Relaxed structures: AgNbO3/NaTa0.25Nb0.75O3 on GdScO3(001)

Each layer is strained to the substrate's lattice, and an alloy is one ordered cell. In a superlattice, the layers' middles were held while the interfaces relaxed.

Bulk NaTa0.25Nb0.75O3, strained in its (001) plane, started from a⁻a⁻c⁺ tilts (NaTa0.25Nb0.75O3), relaxed in r2SCAN:
{"group": "P-1", "cell": {"a": 5.601, "b": 5.601, "c": 7.729, "alpha": 90.01, "beta": 90.01, "gamma": 90.0}, "sites": [["Na", "2i", 0.0118, 0.5073, 0.7495], ["Na", "2i", 0.4884, 0.0077, 0.2505], ["Nb", "1b", 0, 0, 0.5], ["Nb", "1e", 0.5, 0.5, 0], ["Nb", "1h", 0.5, 0.5, 0.5], ["O", "2i", 0.0061, 0.9284, 0.25], ["O", "2i", 0.2353, 0.265, 0.4636], ["O", "2i", 0.2363, 0.2633, 0.0364], ["O", "2i", 0.2632, 0.764, 0.9636], ["O", "2i", 0.2647, 0.7649, 0.5364], ["O", "2i", 0.494, 0.4285, 0.7501], ["Ta", "1a", 0, 0, 0]]}

Bulk NaTa0.25Nb0.75O3, strained in its (001) plane, started from a⁻a⁻c⁻ tilts (NaTa0.25Nb0.75O3), relaxed in r2SCAN:
{"group": "P-1", "cell": {"a": 5.601, "b": 5.601, "c": 7.729, "alpha": 90.01, "beta": 90.01, "gamma": 90.0}, "sites": [["Na", "2i", 0.0116, 0.5073, 0.7495], ["Na", "2i", 0.4885, 0.0077, 0.2505], ["Nb", "1b", 0, 0, 0.5], ["Nb", "1e", 0.5, 0.5, 0], ["Nb", "1h", 0.5, 0.5, 0.5], ["O", "2i", 0.006, 0.9284, 0.25], ["O", "2i", 0.2355, 0.2647, 0.4636], ["O", "2i", 0.2364, 0.2631, 0.0364], ["O", "2i", 0.2631, 0.7638, 0.9636], ["O", "2i", 0.2645, 0.7646, 0.5364], ["O", "2i", 0.4941, 0.4284, 0.7501], ["Ta", "1a", 0, 0, 0]]}

A superlattice of the two layers (11 Ag, 13 Na, 21 Nb, 72 O and 3 Ta atoms), relaxed in r2SCAN:
120
Lattice="5.601 0 0 0 5.601 0 0.0037 0.3587 46.6152" pbc="T T T"
O 3.99 1.135 0.203
O 4.41 3.936 0.2
O 2.46 2.76 1.949
O 0.339 5.558 1.949
Ag 2.781 0.099 1.959
Ag 0.018 2.9 1.958
O 4.408 1.645 3.658
O 3.993 4.445 3.659
Nb 0.03 0.242 3.9
Nb 2.771 3.043 3.901
O 1.592 1.261 4.156
O 1.209 4.061 4.156
Ag 2.825 0.131 5.893
O 5.253 0.079 5.856
O 3.149 2.879 5.857
Ag 5.576 2.931 5.893
O 1.271 1.659 7.568
O 1.53 4.459 7.568
Nb 5.601 0.132 7.817
Nb 2.8 2.932 7.817
O 4.071 1.406 8.066
O 4.33 4.206 8.066
O 0.358 0.165 9.771
Ag 2.805 0.165 9.771
O 2.442 2.965 9.771
Ag 5.597 2.965 9.771
O 4.33 1.725 11.476
O 4.071 4.525 11.476
Nb 5.601 0.198 11.725
Nb 2.8 2.998 11.725
O 1.53 1.471 11.974
O 1.271 4.272 11.974
Ag 2.796 0.231 13.679
O 5.243 0.231 13.679
Ag 0.004 3.031 13.679
O 3.159 3.031 13.679
O 1.214 1.847 15.389
O 1.584 4.646 15.381
Nb 2.777 2.876 15.632
Nb 0.024 5.675 15.638
O 4.001 1.475 15.885
O 4.398 4.274 15.882
Ag 2.78 0.198 17.576
O 0.333 0.331 17.589
Ag 0.02 3.006 17.582
O 2.462 3.151 17.587
O 4.387 1.927 19.306
O 4.003 4.747 19.339
Nb 2.816 2.94 19.537
Nb 5.575 0.152 19.554
O 1.623 1.532 19.796
O 1.214 4.363 19.811
Na 2.826 5.703 21.42
O 5.255 0.427 21.487
Ag 5.586 3.081 21.497
O 3.138 3.212 21.484
O 1.231 1.964 23.207
O 1.577 4.783 23.208
Ta 0.026 0.231 23.431
Nb 2.788 3.022 23.435
O 4.015 1.622 23.699
O 4.371 4.44 23.702
O 0.357 0.501 25.359
Na 5.56 2.919 25.362
O 2.438 3.287 25.361
Na 2.84 5.704 25.355
O 3.985 1.592 27.022
O 4.414 4.394 27.016
Nb 2.771 2.99 27.288
Nb 0.026 5.793 27.286
O 1.216 1.978 27.559
O 1.582 4.777 27.55
O 5.213 0.354 29.221
O 3.189 3.162 29.221
Na 2.802 0.335 29.26
Na 5.602 3.142 29.264
O 1.323 1.835 30.876
O 1.476 4.639 30.876
Ta 5.602 0.361 31.157
Nb 2.802 3.162 31.157
O 4.128 1.684 31.438
O 4.28 4.488 31.439
Na 2.843 0.295 33.093
O 0.403 0.395 33.089
Na 5.559 3.096 33.093
O 2.402 3.195 33.089
O 4.119 1.678 34.741
O 4.286 4.479 34.741
Nb 5.603 0.36 35.022
Nb 2.802 3.161 35.022
O 1.319 1.843 35.303
O 1.486 4.643 35.303
Na 2.762 0.426 36.95
O 5.202 0.326 36.954
O 3.203 3.127 36.955
Na 0.046 3.226 36.95
O 1.526 1.612 38.623
O 1.277 4.417 38.623
Ta 0.01 0.488 38.889
Nb 2.797 3.295 38.891
O 4.354 1.887 39.161
O 4.058 4.688 39.154
Na 2.773 0.567 40.749
O 2.437 3.076 40.817
Na 0.029 3.347 40.756
O 0.371 5.868 40.817
O 4.024 1.519 42.504
O 4.387 4.318 42.51
Nb 5.574 0.507 42.754
Nb 2.834 3.309 42.758
O 1.198 1.892 43.008
O 1.611 4.693 43.014
Na 2.766 0.604 44.673
O 3.154 3.002 44.683
Na 0.04 3.406 44.672
O 5.253 5.808 44.682
O 1.184 1.912 46.323
O 1.622 4.712 46.321
Nb 5.581 0.517 46.608
Nb 2.825 3.317 46.609
